Relaxed structures: Rb2CuF5

In Rb2CuF5, every Cu atom was replaced by Ag or Au. Each began in the structure of Rb2CuF5, and the atoms and the lattice relaxed within its symmetry.

Rb2CuF5 (P4/mmm), spin-polarized, not the ground state, relaxed in PBEsol (doubtful):
{"group": "P4/mmm", "cell": {"a": 6.083, "c": 3.917}, "sites": [["Cu", "1a", 0, 0, 0], ["F", "1b", 0, 0, 0.5], ["F", "4j", 0.2173, 0.2173, 0], ["Rb", "2e", 0, 0.5, 0.5]]}

Rb2CuF5 (P4/mmm), spin-polarized, not the ground state, relaxed in r2SCAN+rVV10:
{"group": "P4/mmm", "cell": {"a": 6.065, "c": 3.865}, "sites": [["Cu", "1a", 0, 0, 0], ["F", "1b", 0, 0, 0.5], ["F", "4j", 0.2183, 0.2183, 0], ["Rb", "2e", 0, 0.5, 0.5]]}

Rb2CuF5 (P4/mmm), spin-polarized, not the ground state, relaxed in HSE06:
{"group": "P4/mmm", "cell": {"a": 6.257, "c": 3.875}, "sites": [["Cu", "1a", 0, 0, 0], ["F", "1b", 0, 0, 0.5], ["F", "4j", 0.2115, 0.2115, 0], ["Rb", "2e", 0, 0.5, 0.5]]}

Rb2AgF5 (P4/mmm), relaxed in r2SCAN:
{"group": "P4/mmm", "cell": {"a": 5.98, "c": 4.391}, "sites": [["Ag", "1a", 0, 0, 0], ["F", "1b", 0, 0, 0.5], ["F", "4j", 0.236, 0.236, 0], ["Rb", "2e", 0, 0.5, 0.5]]}

Rb2AgF5 (P4/mmm), relaxed in r2SCAN+rVV10:
{"group": "P4/mmm", "cell": {"a": 5.905, "c": 4.335}, "sites": [["Ag", "1a", 0, 0, 0], ["F", "1b", 0, 0, 0.5], ["F", "4j", 0.2395, 0.2395, 0], ["Rb", "2e", 0, 0.5, 0.5]]}

Rb2AgF5 (P4/mmm), relaxed in HSE06:
{"group": "P4/mmm", "cell": {"a": 5.949, "c": 4.697}, "sites": [["Ag", "1a", 0, 0, 0], ["F", "1b", 0, 0, 0.5], ["F", "4j", 0.2297, 0.2297, 0], ["Rb", "2e", 0, 0.5, 0.5]]}

Rb2AuF5 (P4/mmm), unstable to distortion according to a learned potential, relaxed in PBEsol (doubtful: two programs disagree under PBEsol):
{"group": "P4/mmm", "cell": {"a": 5.787, "c": 4.917}, "sites": [["Au", "1a", 0, 0, 0], ["F", "1b", 0, 0, 0.5], ["F", "4j", 0.2388, 0.2388, 0], ["Rb", "2e", 0, 0.5, 0.5]]}

Rb2AuF5 (P4/mmm), unstable to distortion according to a learned potential, relaxed in r2SCAN+rVV10:
{"group": "P4/mmm", "cell": {"a": 5.696, "c": 4.865}, "sites": [["Au", "1a", 0, 0, 0], ["F", "1b", 0, 0, 0.5], ["F", "4j", 0.2428, 0.2428, 0], ["Rb", "2e", 0, 0.5, 0.5]]}

Rb2AuF5 (P4/mmm), unstable to distortion according to a learned potential, relaxed in HSE06:
{"group": "P4/mmm", "cell": {"a": 5.891, "c": 4.979}, "sites": [["Au", "1a", 0, 0, 0], ["F", "1b", 0, 0, 0.5], ["F", "4j", 0.2331, 0.2331, 0], ["Rb", "2e", 0, 0.5, 0.5]]}

Rb2AuF5 (P4/mmm), held on the lattice of Rb2CuF5, relaxed in r2SCAN:
{"group": "P4/mmm", "cell": {"a": 6.154, "c": 3.873}, "sites": [["Au", "1a", 0, 0, 0], ["F", "1b", 0, 0, 0.5], ["F", "4j", 0.242, 0.242, 0], ["Rb", "2e", 0, 0.5, 0.5]]}

Rb2AuF5 (P4/mmm), held on the lattice of Rb2CuF5, relaxed in PBEsol:
{"group": "P4/mmm", "cell": {"a": 6.083, "c": 3.917}, "sites": [["Au", "1a", 0, 0, 0], ["F", "1b", 0, 0, 0.5], ["F", "4j", 0.2438, 0.2438, 0], ["Rb", "2e", 0, 0.5, 0.5]]}

Rb2AuF5 (P4/mmm), held on the lattice of Rb2CuF5, relaxed in r2SCAN+rVV10:
{"group": "P4/mmm", "cell": {"a": 6.066, "c": 3.865}, "sites": [["Au", "1a", 0, 0, 0], ["F", "1b", 0, 0, 0.5], ["F", "4j", 0.2452, 0.2452, 0], ["Rb", "2e", 0, 0.5, 0.5]]}

Rb2AuF5 (P4/mmm), held on the lattice of Rb2CuF5, relaxed in HSE06:
{"group": "P4/mmm", "cell": {"a": 6.257, "c": 3.875}, "sites": [["Au", "1a", 0, 0, 0], ["F", "1b", 0, 0, 0.5], ["F", "4j", 0.2369, 0.2369, 0], ["Rb", "2e", 0, 0.5, 0.5]]}
